Relaxed point defects in Ba3Y2O6 (I4/mmm)

Each is one defect in a periodic cell, named by the atoms that it adds and removes. Nearby atoms may have rearranged, and its site needn't be the most stable one. Unless it was free, the lattice is the bulk crystal's, which may come from another functional.

F in place of one O atom (Ba15FO29Y10, charge +1), loosely relaxed in r2SCAN:
55
Lattice="8.748 -4.374 0 -4.374 -8.748 0 -2.187 -2.187 -10.7375" pbc="T T T"
O 0.04 -10.958 -9.176
O -4.404 -10.909 -9.176
O -2.22 -4.425 -9.079
F 2.215 -13.136 -8.992
O -2.16 -8.753 -8.966
O 2.188 -8.701 -8.985
O 4.292 -10.979 -8.856
O 4.43 -6.508 -8.927
O 0 -6.553 -8.652
O 2.162 -4.341 -8.674
Y -0.066 -13.087 -8.59
Y -4.27 -8.787 -8.568
Y 0.019 -8.772 -8.553
Y 4.363 -8.736 -8.597
Y -0.054 -4.331 -8.556
Ba 2.189 -6.608 -6.859
Ba -2.175 -10.912 -6.755
Ba 2.177 -10.896 -6.76
Ba 6.536 -6.551 -6.77
Ba -2.197 -6.465 -6.837
O 0.263 -12.95 -6.533
O -4.287 -9.025 -6.488
O 4.36 -8.689 -6.492
O -0.329 -4.177 -6.471
O 0.113 -9.021 -6.444
O 2.404 -11.125 -4.252
O -2.357 -6.51 -4.277
O 6.319 -6.54 -4.271
O 2.145 -6.207 -4.308
O 2.286 -2.45 -4.26
Ba 4.404 -4.38 -3.997
Ba 0.023 -4.347 -3.954
Ba -0.014 -8.761 -3.854
Ba 4.414 -8.756 -3.938
Ba -4.376 -8.716 -3.947
Y 2.227 -10.95 -2.156
Y -2.209 -6.55 -2.166
Y 2.189 -6.503 -2.205
Y 6.534 -6.547 -2.184
Y 2.204 -2.234 -2.168
O 2.191 -8.72 -2.076
O -2.183 -8.768 -1.963
O -0.003 -2.191 -1.898
O -0.009 -6.58 -1.805
O -2.183 -4.359 -1.752
O 0.03 -10.904 -1.73
O 4.353 -6.542 -1.691
O 6.549 -4.384 -1.699
O 4.381 -10.927 -1.586
O 2.175 -4.368 -1.529
Ba 4.388 -8.673 -0.054
Ba -0.002 -0.085 -0.083
Ba -0.001 -8.728 -0.049
Ba -0.024 -4.383 -0.016
Ba 4.383 -4.37 -0.003

F in place of one O atom (Ba15FO29Y10, atomic moments summing to 0.5 μB), relaxed in r2SCAN:
55
Lattice="8.748 -4.374 0 -4.374 -8.748 0 -2.187 -2.187 -10.7375" pbc="T T T"
Ba -2.172 -10.938 -10.728
Ba 2.2 -10.917 -10.724
Ba 2.195 -6.593 -10.691
Ba -2.198 -6.55 -10.723
O 2.241 -13.107 -9.06
O -4.384 -10.962 -9.111
O -2.222 -8.724 -9.076
O 4.415 -6.505 -9.067
O 0.024 -6.543 -8.97
O -2.154 -4.379 -8.955
O 0.011 -10.915 -8.87
O 2.151 -8.742 -8.786
O 2.234 -4.383 -8.754
Y -0.057 -8.719 -8.554
Y 4.39 -8.72 -8.633
Y 0.066 -13.112 -8.549
O 4.373 -10.949 -8.527
Y -4.364 -8.795 -8.519
Y 0.031 -4.366 -8.549
Ba 2.164 -10.894 -6.85
Ba 6.561 -6.618 -6.873
Ba -2.19 -10.902 -6.767
Ba 2.293 -6.589 -6.831
Ba -2.138 -6.484 -6.816
O -0.273 -8.692 -6.459
O 4.408 -8.378 -6.483
O -4.341 -9.149 -6.42
O 4.676 -4.501 -6.446
O -0.167 -4.311 -6.445
O -1.886 -11.152 -4.257
O 2.187 -10.509 -4.294
F 6.542 -6.932 -4.265
O -2.364 -6.462 -4.261
O 1.997 -6.489 -4.272
Ba 4.367 -8.779 -3.951
Ba -4.282 -8.746 -3.866
Ba 0.031 -8.735 -3.946
Ba 0.019 -4.44 -3.903
Ba 4.342 -4.402 -3.915
O 6.595 -4.385 -2.327
Y 2.197 -10.898 -2.202
Y -2.21 -6.568 -2.152
Y 2.162 -6.568 -2.159
Y 2.259 -2.243 -2.167
O 0.037 -2.204 -2.102
Y 6.572 -6.583 -2.011
O 4.373 -6.541 -2.003
O -2.164 -8.79 -1.923
O -0.029 -6.575 -1.786
O 4.351 -10.969 -1.721
O -2.193 -4.402 -1.729
O 0.059 -10.987 -1.616
O 2.219 -8.725 -1.643
O 2.176 -4.405 -1.645
Ba 0.016 -0.023 -0.003

One O vacancy (Ba15O29Y10, charge +2), relaxed in HSE06:
54
Lattice="8.748 -4.374 0 -4.374 -8.748 0 -2.187 -2.187 -10.7375" pbc="T T T"
O 0.082 -11 -9.096
O -4.576 -10.865 -9.082
O -2.261 -4.493 -9.112
O -2.161 -8.756 -9
O 2.182 -8.671 -9.01
O 4.498 -6.463 -9.041
O 4.106 -11.051 -8.803
O 0.011 -6.542 -8.846
Y 0.026 -8.747 -8.601
Y 4.339 -8.749 -8.624
Y -0.162 -13.099 -8.542
Y -4.195 -8.789 -8.518
Y -0.097 -4.355 -8.515
O 2.132 -4.303 -8.326
Ba 2.071 -6.664 -6.831
Ba 6.48 -6.667 -6.767
Ba -2.206 -6.482 -6.753
Ba -2.141 -10.813 -6.699
Ba 2.16 -10.798 -6.725
O 0.689 -13.047 -6.644
O -4.115 -8.985 -6.453
O 0.09 -8.823 -6.49
O 4.336 -8.656 -6.538
O -0.465 -4.401 -6.453
O -1.683 -11.067 -4.273
O 6.3 -6.676 -4.296
O 2.173 -6.252 -4.337
O 2.389 -10.958 -4.188
O -2.489 -6.473 -4.203
Ba 4.49 -4.415 -4.092
Ba 4.378 -8.744 -3.984
Ba 0.001 -8.803 -3.87
Ba -4.408 -8.656 -3.948
Ba -0.077 -4.432 -3.931
Y 2.183 -6.492 -2.253
Y 6.54 -6.582 -2.24
Y 2.268 -2.246 -2.218
Y 2.224 -10.93 -2.081
Y -2.262 -6.555 -2.107
O 0.033 -2.208 -2.091
O -2.175 -8.781 -1.91
O 2.171 -8.696 -1.932
O -0.041 -6.571 -1.864
O 6.564 -4.402 -1.877
O 4.353 -6.533 -1.751
O -2.189 -4.366 -1.706
O 2.175 -4.369 -1.608
O 0.052 -10.9 -1.535
O 4.352 -10.953 -1.354
Ba -0.007 -0.21 -0.174
Ba -0.008 -8.685 -0.102
Ba 4.353 -8.598 -0.111
Ba 0.021 -4.387 -0.059
Ba 4.375 -4.413 -0.079

One O vacancy (Ba15O29Y10, charge +1, atomic moments summing to 0.4 μB), relaxed in HSE06:
54
Lattice="8.748 -4.374 0 -4.374 -8.748 0 -2.187 -2.187 -10.7375" pbc="T T T"
O 0.039 -10.969 -9.055
O -4.443 -10.911 -9.109
O -2.232 -4.435 -9.126
O -2.174 -8.747 -8.997
O 2.187 -8.713 -8.983
O 4.432 -6.509 -8.993
O 0.011 -6.545 -8.851
O 4.261 -10.996 -8.809
Y 0.017 -8.749 -8.591
Y 4.36 -8.75 -8.605
Y -0.081 -13.111 -8.538
Y -4.264 -8.787 -8.525
Y -0.067 -4.345 -8.532
O 2.159 -4.34 -8.483
Ba -2.153 -10.858 -6.753
Ba 2.149 -10.862 -6.768
Ba 2.139 -6.641 -6.845
Ba -2.194 -6.491 -6.794
Ba 6.492 -6.628 -6.75
O 0.448 -13.055 -6.536
O -4.172 -8.977 -6.45
O 0.072 -8.827 -6.484
O 4.36 -8.661 -6.509
O -0.403 -4.339 -6.459
O -1.788 -11.057 -4.278
O 6.3 -6.66 -4.268
O 2.167 -6.284 -4.32
O 2.281 -10.97 -4.234
O -2.366 -6.462 -4.246
Ba 4.394 -8.767 -3.955
Ba 4.428 -4.398 -4.026
Ba -0.001 -8.81 -3.891
Ba -4.393 -8.667 -3.91
Ba -0.049 -4.418 -3.936
Y 6.534 -6.574 -2.203
Y 2.186 -6.51 -2.226
Y 2.24 -2.232 -2.207
Y 2.197 -10.932 -2.128
Y -2.221 -6.553 -2.146
O 0.017 -2.182 -2.071
O -2.177 -8.769 -1.918
O 2.175 -8.711 -1.923
O -0.016 -6.572 -1.838
O 6.555 -4.394 -1.828
O 4.351 -6.551 -1.704
O -2.178 -4.367 -1.696
O 0.027 -10.91 -1.576
O 4.361 -10.939 -1.642
O 2.174 -4.368 -1.625
Ba -0.003 -8.707 -0.058
Ba 4.36 -8.672 -0.073
Ba -0.002 -0.104 -0.11
Ba 0.01 -4.385 -0.026
Ba 4.37 -4.401 -0.039

One O vacancy (Ba15O29Y10), relaxed in HSE06:
54
Lattice="8.748 -4.374 0 -4.374 -8.748 0 -2.187 -2.187 -10.7375" pbc="T T T"
O 2.202 -8.733 -9.055
O 2.164 -4.372 -9.054
O 0.062 -10.961 -8.95
O 4.324 -10.951 -9.017
O -2.161 -8.76 -8.964
O -4.444 -10.899 -8.876
O 0.003 -6.562 -8.893
O 4.423 -6.557 -8.853
O -2.197 -4.389 -8.932
Y 0.021 -8.757 -8.585
Y 4.364 -8.768 -8.558
Y 0.001 -4.369 -8.575
Y -0.101 -13.122 -8.531
Y -4.283 -8.723 -8.522
Ba -2.189 -10.935 -6.766
Ba 6.569 -6.726 -6.81
Ba -2.153 -6.598 -6.77
Ba 2.16 -6.51 -6.785
Ba 2.181 -10.786 -6.749
O 0.092 -8.826 -6.494
O 3.993 -4.388 -6.461
O 0.027 -4.306 -6.482
O 4.344 -8.845 -6.447
O -4.077 -8.603 -6.445
O 1.871 -11.062 -4.274
O 2.038 -6.61 -4.263
O -1.798 -6.549 -4.27
O 6.668 -6.482 -4.29
O -2.199 -10.895 -4.246
Ba -4.374 -8.802 -3.928
Ba 0.007 -8.729 -3.948
Ba 0.005 -4.416 -3.934
Ba 4.352 -4.298 -3.95
Ba 4.364 -8.706 -3.844
O 4.379 -10.926 -2.295
Y 2.166 -10.957 -2.185
Y -2.158 -6.565 -2.191
Y 2.162 -6.556 -2.173
Y 6.576 -6.542 -2.193
Y 2.188 -2.181 -2.153
O 4.374 -6.559 -1.907
O 2.209 -8.758 -1.811
O -2.208 -4.363 -1.834
O 2.194 -4.374 -1.782
O -0.018 -10.931 -1.724
O -2.213 -8.742 -1.736
O 6.581 -4.377 -1.674
O 0 -2.201 -1.736
O 0.013 -6.555 -1.642
Ba 0.002 -8.745 -0.021
Ba 4.375 -8.649 -0.033
Ba -0.005 -4.384 -0.006
Ba 4.374 -4.364 -0.024
Ba 0 -0.102 -0.006

One interstitial H atom (Ba12HO24Y8, net moment 1 μB), relaxed in r2SCAN with the lattice free:
45
Lattice="-2.2366 2.1772 10.6854 -6.6519 -2.1779 -10.6734 -2.2373 -6.5652 10.6922" pbc="T T T"
Ba -6.622 -2.091 -6.753
O -6.583 -2.642 -4.256
Y -6.639 -2.156 -2.208
O -4.458 -2.212 -1.842
O -6.675 -4.353 -1.319
H -6.667 -4.371 -0.321
Ba -4.345 -0.053 0.011
Ba -0.1 -0.028 0.018
O -6.672 -4.373 1.395
O -8.93 -6.558 1.608
O -4.459 -2.191 1.726
O -6.685 -0.006 1.656
O -2.22 0.012 1.859
Y -6.694 -6.542 2.079
O -8.886 -2.209 2.065
Y -6.663 -2.209 2.095
Y -2.227 -2.176 2.168
Ba -4.439 -4.247 3.898
Ba -4.463 -0.147 3.888
Ba -8.897 -4.45 3.995
O -7.043 -6.485 4.179
O -6.369 -2.267 4.2
O -2.633 -2.187 4.302
O -4.537 -4.715 6.383
O -4.533 0.334 6.395
O -8.838 -3.897 6.494
Ba -6.527 -6.587 6.705
Ba -6.704 -2.186 6.712
Ba -2.15 -2.178 6.757
Y -8.884 -4.405 8.535
Y -4.47 -4.396 8.472
Y -4.46 0.009 8.548
O -8.881 -6.564 8.584
O -4.449 -2.205 8.697
O -2.198 -0.017 8.73
O -2.227 -4.364 8.781
O -4.457 -6.536 9.007
O -6.681 -4.345 8.961
Ba -2.486 -2.169 10.722
Ba -6.427 -2.137 10.717
O -4.462 -2.224 12.597
O -6.681 -4.377 12.751
Y -4.44 -4.399 12.966
O -3.999 -4.399 15.039
Ba -4.626 -4.41 17.486

One interstitial H atom (Ba15HO30Y10, charge +1), loosely relaxed in r2SCAN:
56
Lattice="8.748 -4.374 0 -4.374 -8.748 0 -2.187 -2.187 -10.7375" pbc="T T T"
Ba -2.205 -6.575 -10.727
Ba 2.193 -6.543 -10.731
H 2.202 -13.136 -10.416
O 2.208 -13.141 -9.396
O -4.376 -10.97 -9.122
O -0.013 -10.926 -9.041
O -2.218 -8.745 -8.995
O 4.404 -6.534 -8.994
O -2.219 -4.465 -9.04
O 2.163 -8.689 -8.906
O 0.003 -6.557 -8.852
O 4.291 -10.96 -8.721
Y 0.014 -13.104 -8.575
Y -4.363 -8.793 -8.594
Y 4.358 -8.728 -8.562
Y -0.028 -8.74 -8.53
Y -0.032 -4.376 -8.521
O 2.201 -4.366 -8.533
Ba -2.179 -10.892 -6.793
Ba 2.172 -6.61 -6.838
Ba 6.547 -6.601 -6.766
Ba -2.219 -6.482 -6.777
Ba 2.169 -10.865 -6.741
O 0.538 -13.048 -6.547
O -4.369 -9.05 -6.503
O 4.345 -8.62 -6.471
O 0.001 -8.809 -6.415
O -0.355 -4.36 -6.436
O -1.94 -11.169 -4.282
O 6.343 -6.641 -4.279
O 2.231 -6.254 -4.298
O 2.42 -10.939 -4.185
O -2.591 -6.501 -4.208
Ba -4.408 -8.695 -3.96
Ba 4.425 -4.409 -4.023
Ba 4.372 -8.721 -3.946
Ba 0.019 -4.376 -3.919
Ba 0.004 -8.797 -3.828
Y 6.538 -6.57 -2.205
Y 2.186 -6.489 -2.202
Y 2.231 -2.247 -2.193
Y 2.248 -10.928 -2.073
Y -2.268 -6.55 -2.114
O 0.013 -2.24 -2.006
O -2.198 -8.778 -1.946
O 2.204 -8.693 -1.887
O -0.048 -6.574 -1.914
O 6.606 -4.386 -1.829
O 0.053 -10.906 -1.663
O 4.36 -6.465 -1.711
O -2.22 -4.363 -1.681
O 2.159 -4.367 -1.559
O 4.366 -10.942 -1.289
Ba 0.009 -0.273 -0.079
Ba 0 -8.725 -0.023
Ba 4.348 -8.506 -0.014

One interstitial H atom (Ba30HO60Y20, charge -1), relaxed in r2SCAN:
111
Lattice="-6.561 -2.187 -10.7375 -4.374 -13.122 0 -13.122 4.374 0" pbc="T T T"
Ba -10.939 -10.951 -10.733
Ba -15.308 -10.944 -10.735
Ba -19.696 -6.587 -10.736
Ba -15.32 -6.572 -10.733
Ba -10.874 -2.271 -10.735
Ba -6.629 -2.273 -10.732
Ba -15.317 -2.203 -10.734
Ba -19.757 -2.139 -10.736
O -10.945 -13.15 -8.978
O -17.483 -10.953 -8.968
O -8.756 -10.979 -8.987
O -13.125 -10.923 -8.967
O -19.689 -8.777 -8.967
O -10.929 -8.748 -8.983
O -17.515 -6.577 -8.955
O -13.118 -6.56 -8.995
O -19.706 -4.388 -8.995
O -15.342 -4.386 -8.984
O -17.517 -2.196 -8.984
O -13.114 -2.213 -8.974
O -15.288 -0.021 -8.977
O -10.924 -0.023 -8.99
O -17.506 2.156 -8.994
O -15.31 -8.75 -8.945
O -8.753 -6.611 -8.791
O -10.974 -4.391 -8.799
O -6.534 -4.393 -8.829
O -8.752 -2.171 -8.836
Y -13.121 -13.107 -8.562
Y -21.884 -8.787 -8.577
Y -17.502 -8.764 -8.565
Y -8.757 -8.798 -8.553
Y -13.112 -8.738 -8.58
Y -17.526 -4.381 -8.591
Y -13.161 -4.389 -8.552
Y -8.754 -4.39 -8.581
Y -17.47 -0.018 -8.553
Y -13.105 -0.027 -8.577
Ba -10.925 -10.956 -6.799
Ba -15.289 -10.935 -6.827
Ba -19.708 -6.574 -6.82
Ba -15.33 -6.568 -6.811
Ba -10.924 -6.552 -6.842
Ba -6.575 -6.539 -6.83
Ba -15.318 -2.225 -6.813
Ba -10.913 -2.213 -6.83
Ba -6.603 -2.227 -6.834
Ba -15.296 2.161 -6.828
O -8.757 -13.129 -6.463
O -17.501 -8.772 -6.456
O -13.106 -8.737 -6.469
O -17.507 -4.383 -6.48
O -13.105 -0.016 -6.465
O -8.761 0.068 -6.454
O -8.756 -8.914 -6.445
O -13.268 -4.419 -6.445
O -8.746 -4.37 -6.411
O -17.418 -0.031 -6.444
O -10.944 -10.955 -4.255
O -15.179 -10.931 -4.288
O -6.553 -10.82 -4.282
O -15.338 -6.596 -4.262
O -10.932 -6.578 -4.279
O -6.566 -6.587 -4.263
O -15.317 -2.333 -4.281
O -10.958 -2.21 -4.265
O -6.695 -2.204 -4.283
O -15.307 2.174 -4.325
Ba -8.738 -13.166 -3.895
Ba -17.519 -8.787 -3.894
Ba -13.109 -8.77 -3.922
Ba -8.735 -8.764 -3.91
Ba -17.513 -4.386 -3.936
Ba -13.156 -4.406 -3.908
Ba -8.766 -4.373 -3.907
Ba -4.354 -4.372 -3.892
Ba -13.143 -0.003 -3.9
Ba -8.752 -0.005 -3.921
Y -6.559 -10.919 -2.174
Y -15.329 -6.603 -2.15
Y -10.937 -6.576 -2.17
Y -15.322 -2.24 -2.174
Y -10.965 -2.197 -2.152
Y -6.604 -2.201 -2.176
Y -2.19 -2.203 -2.156
Y -10.905 2.17 -2.181
Y -10.92 -10.961 -2.144
Y -6.559 -6.556 -2.15
O -6.568 -13.105 -1.926
O -4.414 -2.202 -1.932
O -15.317 -0.052 -1.927
O -13.092 2.171 -1.926
O -10.926 -8.764 -1.776
O -13.13 -6.594 -1.789
O -8.752 -6.565 -1.758
O -10.959 -4.391 -1.761
O -10.958 -0.009 -1.762
O -6.554 -0.024 -1.752
O -8.737 -10.955 -1.749
O -15.32 -8.781 -1.743
O -6.564 -8.738 -1.739
O -17.51 -6.593 -1.743
O -4.374 -6.564 -1.748
O -15.317 -4.421 -1.75
O -6.558 -4.375 -1.735
O -13.146 -2.201 -1.747
O -8.784 -2.199 -1.739
O -8.727 2.167 -1.74
Ba -13.122 -8.77 0.001
Ba -4.316 -4.324 0
H -2.21 -2.225 -0.007

One Y vacancy (Ba27O54Y17, net moment 1 μB), relaxed in r2SCAN:
98
Lattice="13.122 0 0 13.122 13.122 0 -6.561 -6.561 10.7375" pbc="T T T"
Ba 8.663 4.219 0.004
Ba 21.785 8.905 0.004
Ba 4.227 0.001 0.095
Ba 8.882 0.001 0.112
Ba 13.093 0 0.098
Ba 13.093 4.357 0.058
Ba 13.093 8.766 0.058
O 8.746 6.562 1.313
O 15.313 4.402 1.532
O 15.313 8.722 1.533
O 6.562 4.364 1.616
O 17.536 6.561 1.554
O 19.684 8.759 1.617
O 4.374 2.161 1.746
O 17.496 10.962 1.746
O 10.925 4.36 1.757
O 10.925 8.763 1.758
O 8.751 2.158 1.903
O 13.135 2.187 1.916
O 13.135 10.936 1.916
O 21.873 10.965 1.903
O 11.002 0.001 2.035
Y 6.593 6.562 1.971
Y 10.856 6.561 2.122
O 13.1 6.561 2.106
Y 15.35 6.561 2.079
Y 15.327 2.282 2.241
Y 15.327 10.841 2.241
O 2.151 0.001 2.306
Y 6.544 2.212 2.256
Y 10.953 2.228 2.348
Y 10.953 10.895 2.348
Y 19.666 10.911 2.257
O 6.544 0.001 2.562
Ba 13.09 0.001 3.857
Ba 4.35 0.001 3.965
Ba 8.82 0 3.987
Ba 13.157 4.436 3.991
Ba 8.625 4.468 4.013
Ba 17.527 4.455 3.963
Ba 13.157 8.687 3.991
Ba 17.527 8.668 3.963
Ba 21.747 8.655 4.012
O 6.689 6.561 4.108
O 10.522 6.561 4.215
O 15.58 6.561 4.179
O 6.501 2.715 4.306
O 15.354 2.7 4.31
O 15.354 10.424 4.31
O 19.623 10.408 4.306
O -1.976 -2.137 4.466
O 11.148 2.138 4.466
O 4.905 0.001 6.418
O 8.208 0.001 6.406
O 1.057 0.003 6.52
O 17.511 4.585 6.52
O 8.525 4.715 6.504
O 13.259 4.776 6.514
O 13.261 8.349 6.514
O 8.525 8.408 6.503
O 17.51 8.538 6.52
Ba 6.568 -2.196 6.734
Ba 6.569 2.197 6.734
Ba 10.771 6.561 6.719
Ba 15.415 6.561 6.714
Ba 19.652 6.562 6.697
Ba 2.09 -2.614 6.885
Ba 15.213 2.615 6.885
Ba -1.976 -2.132 7.149
Ba 11.148 2.131 7.149
O 1.973 0.002 7.489
Y 4.446 0.001 8.445
Y 8.622 0 8.481
Y 4.402 -4.419 8.629
Y 8.675 -4.415 8.593
O 10.781 0 8.552
Y 8.675 4.416 8.593
Y 17.524 4.421 8.629
Y -0.014 -4.611 8.654
Y 13.107 4.612 8.654
O -2.239 -4.482 8.808
O 8.728 -2.212 8.767
O 4.118 -2.145 8.83
O 4.118 2.146 8.83
O 8.729 2.213 8.768
O 10.883 4.483 8.808
O 0.064 -2.484 8.858
O 13.187 2.485 8.858
O 2.219 -4.566 8.984
O 15.341 4.568 8.984
O 6.523 -4.299 9.174
O 6.441 0.001 9.231
O 6.524 4.3 9.175
O 17.596 6.562 9.207
O 8.654 6.561 9.289
O 13.084 6.562 9.747
Ba -2.102 -2.146 10.641
Ba 11.02 2.147 10.642

N in place of one O atom (Ba15NO29Y10, charge -1), relaxed in r2SCAN:
55
Lattice="8.748 -4.374 0 -4.374 -8.748 0 -2.187 -2.187 -10.7375" pbc="T T T"
Ba -6.553 -10.926 -10.732
O 4.386 -10.937 -9.144
O 2.191 -4.38 -9.125
O -0.001 -10.932 -8.971
O 2.192 -8.762 -8.988
O -2.179 -8.743 -8.959
O 0.011 -6.569 -9.034
O 2.173 -13.124 -8.881
O -4.364 -10.927 -8.792
O 4.366 -6.576 -8.8
O -2.166 -4.376 -8.833
Y -0.035 -13.108 -8.572
Y 0.01 -8.752 -8.578
Y 4.37 -8.785 -8.579
Y -4.361 -8.713 -8.587
Y 0.037 -4.394 -8.573
Ba 6.566 -6.563 -6.909
Ba -2.163 -10.965 -6.798
Ba 2.232 -10.905 -6.798
Ba -2.225 -6.593 -6.803
Ba 2.176 -6.539 -6.804
O 4.341 -9.047 -6.483
O 0.031 -8.747 -6.474
O -4.343 -8.452 -6.5
O 0.277 -4.465 -6.477
O 4.095 -4.301 -6.476
O 2.027 -11.113 -4.279
O -2.347 -10.625 -4.286
O 2.309 -6.849 -4.299
O -1.957 -6.504 -4.283
N 6.595 -6.511 -4.277
Ba -4.47 -8.831 -3.977
Ba 0.002 -8.744 -3.951
Ba 4.456 -8.646 -3.941
Ba 4.483 -4.435 -3.942
Ba -0.111 -4.314 -3.936
Y 2.182 -10.939 -2.18
Y -2.175 -6.577 -2.185
Y 2.191 -6.58 -2.212
Y 2.182 -2.157 -2.198
Y 6.57 -6.557 -2.112
O 2.19 -4.369 -1.97
O -0.013 -10.928 -1.82
O 4.381 -10.945 -1.812
O -2.18 -4.399 -1.797
O 2.172 -8.764 -1.743
O 0.015 -6.562 -1.746
O 4.355 -6.567 -1.727
O -2.184 -8.737 -1.628
O 6.573 -4.349 -1.628
O 0.025 -2.174 -1.637
Ba 4.36 -8.756 -0.027
Ba 0.015 -8.743 -0.009
Ba 0.022 -4.387 -0.031
Ba 4.363 -4.377 -0.029

N in place of one O atom (Ba15NO29Y10, charge +1), loosely relaxed in r2SCAN:
55
Lattice="8.748 -4.374 0 -4.374 -8.748 0 -2.187 -2.187 -10.7375" pbc="T T T"
Ba 2.231 -11.063 -10.683
Ba -2.164 -10.919 -10.713
Ba -2.114 -6.677 -10.662
Ba 2.215 -15.254 -10.647
Ba 2.173 -6.352 -10.586
O 2.241 -8.719 -9.388
O -2.205 -4.42 -9.239
O -4.329 -10.935 -9.069
O 0.022 -10.938 -9.102
O 2.205 -13.127 -9.002
O 4.407 -10.997 -8.903
O -2.125 -8.744 -8.771
Y 4.374 -8.773 -8.668
O 0.025 -6.536 -8.734
O 4.403 -6.544 -8.697
O 2.157 -4.362 -8.667
Y 0.103 -8.77 -8.613
Y 0.021 -13.085 -8.504
Y -4.369 -8.811 -8.481
Y -0.082 -4.303 -8.475
Ba -2.072 -10.873 -6.799
Ba 2.229 -6.683 -6.786
Ba -2.218 -6.517 -6.829
Ba 2.247 -10.984 -6.721
O 4.283 -8.87 -6.552
Ba 6.37 -6.534 -6.558
O 0.401 -8.908 -6.526
O 0.163 -12.834 -6.447
O -4.426 -8.876 -6.385
O -0.577 -4.197 -6.424
O -1.818 -10.765 -4.271
O 1.68 -6.4 -4.333
O 2.284 -11.149 -4.152
O -2.158 -6.598 -4.189
N 5.618 -6.579 -4.027
Ba -0.105 -4.483 -3.95
Ba 4.387 -9.007 -3.946
Ba -4.262 -8.658 -3.867
Ba 0.037 -8.738 -3.949
Ba 4.415 -4.12 -3.923
O 4.548 -6.58 -2.925
O -0.005 -2.204 -2.408
Y 2.225 -6.53 -2.314
Y 2.225 -2.184 -2.198
Y 2.231 -10.947 -2.061
Y -2.122 -6.591 -2.066
Y 6.632 -6.562 -2.039
O 2.357 -8.701 -1.948
O 4.429 -10.983 -1.734
O -2.197 -8.775 -1.728
O 0.091 -6.59 -1.69
O 2.316 -4.398 -1.665
O 0.05 -10.853 -1.649
O -2.143 -4.364 -1.62
O 6.515 -4.421 -1.489

N in place of one O atom (Ba15NO29Y10, charge +3, atomic moments summing to 1.4 μB), loosely relaxed in r2SCAN:
55
Lattice="8.748 -4.374 0 -4.374 -8.748 0 -2.187 -2.187 -10.7375" pbc="T T T"
Ba -2.191 -10.911 -10.656
Ba 2.233 -15.184 -10.643
Ba 2.206 -11.097 -10.648
Ba -2.091 -6.726 -10.603
Ba 2.168 -6.34 -10.55
O 2.256 -8.732 -9.422
O -2.227 -4.391 -9.362
O -4.379 -10.927 -8.979
O 0.021 -10.947 -9.025
O 2.203 -13.137 -8.948
O 4.423 -10.973 -8.906
O -2.118 -8.757 -8.756
O 0.007 -6.545 -8.797
O 4.406 -6.533 -8.809
Y 4.376 -8.762 -8.656
Y 0.118 -8.771 -8.592
O 2.139 -4.345 -8.613
Y -0.004 -13.089 -8.467
Y -4.352 -8.769 -8.489
Y -0.093 -4.334 -8.501
Ba 2.213 -10.984 -6.769
Ba -2.174 -10.846 -6.812
Ba 2.255 -6.679 -6.762
Ba -2.178 -6.512 -6.819
Ba 6.496 -6.466 -6.825
O 0.415 -8.872 -6.507
O 4.271 -8.824 -6.532
O -4.444 -8.94 -6.389
O 4.655 -4.304 -6.394
O -0.609 -4.233 -6.448
O 1.755 -6.393 -4.298
O 2.242 -11.035 -4.152
O -1.844 -10.789 -4.242
O -2.209 -6.614 -4.194
Ba 4.312 -9.199 -4
Ba 0.036 -8.729 -3.96
N 5.63 -6.6 -3.978
Ba -0.069 -4.5 -3.996
Ba 4.378 -3.944 -3.952
Ba -4.247 -8.669 -3.873
O 4.7 -6.59 -3.101
O -0.032 -2.218 -2.421
Y 2.134 -6.529 -2.253
Y -2.14 -6.591 -2.071
Y 2.222 -2.164 -2.149
Y 2.205 -10.931 -2.044
O 2.434 -8.675 -1.913
O 4.404 -10.995 -1.776
Y 6.783 -6.577 -1.757
O -2.22 -8.767 -1.693
O 0.063 -6.59 -1.68
O 2.357 -4.401 -1.688
O -2.204 -4.34 -1.667
O 0.037 -10.821 -1.638
O 6.464 -4.449 -1.599

N in place of one O atom (Ba15NO29Y10, atomic moments summing to 0.7 μB), loosely relaxed in r2SCAN:
55
Lattice="8.748 -4.374 0 -4.374 -8.748 0 -2.187 -2.187 -10.7375" pbc="T T T"
Ba -2.198 -10.925 -10.729
N 2.175 -13.129 -9.265
O 0.01 -6.552 -9.211
O 4.386 -10.924 -9.094
O 2.203 -8.757 -9.06
O 4.388 -6.579 -9.001
O 2.181 -4.337 -9.025
O -2.167 -8.779 -8.867
O -2.175 -4.362 -8.856
O -4.411 -10.919 -8.608
O 0.052 -10.941 -8.636
Y 4.374 -8.766 -8.572
Y 0.033 -8.712 -8.592
Y 0.017 -4.41 -8.552
Y -0.06 -13.149 -8.542
Y -4.334 -8.695 -8.545
Ba -2.179 -10.939 -6.862
Ba 2.238 -10.877 -6.759
Ba -2.135 -6.571 -6.772
Ba 6.496 -6.556 -6.819
Ba 2.188 -6.596 -6.737
O 4.325 -8.852 -6.463
O -4.498 -8.4 -6.454
O 0.047 -8.443 -6.517
O 0.203 -4.628 -6.461
O 4.381 -4.637 -6.431
O 1.807 -10.885 -4.264
O -2.246 -10.578 -4.309
O 6.746 -6.629 -4.278
O 2.192 -6.943 -4.233
O -1.896 -6.558 -4.247
Ba -0.012 -8.713 -4.002
Ba -4.363 -8.758 -3.942
Ba 4.367 -8.717 -3.904
Ba -0.05 -4.416 -3.926
Ba 4.422 -4.339 -3.879
Y 2.148 -10.905 -2.176
O 4.363 -10.919 -2.215
Y -2.17 -6.568 -2.155
Y 2.184 -6.585 -2.168
Y 6.599 -6.565 -2.174
O 2.188 -4.364 -2.188
Y 2.187 -2.143 -2.208
O 4.394 -6.541 -1.868
O -2.2 -4.376 -1.798
O 6.592 -4.358 -1.833
O -0.04 -10.936 -1.689
O 0.022 -6.538 -1.658
O 0.021 -2.196 -1.673
O 2.182 -8.758 -1.571
O -2.199 -8.725 -1.59
Ba 4.401 -8.692 -0.044
Ba -0.008 -4.372 -0.008
Ba 4.411 -4.364 -0.015
Ba -0.016 -0.061 -0.016
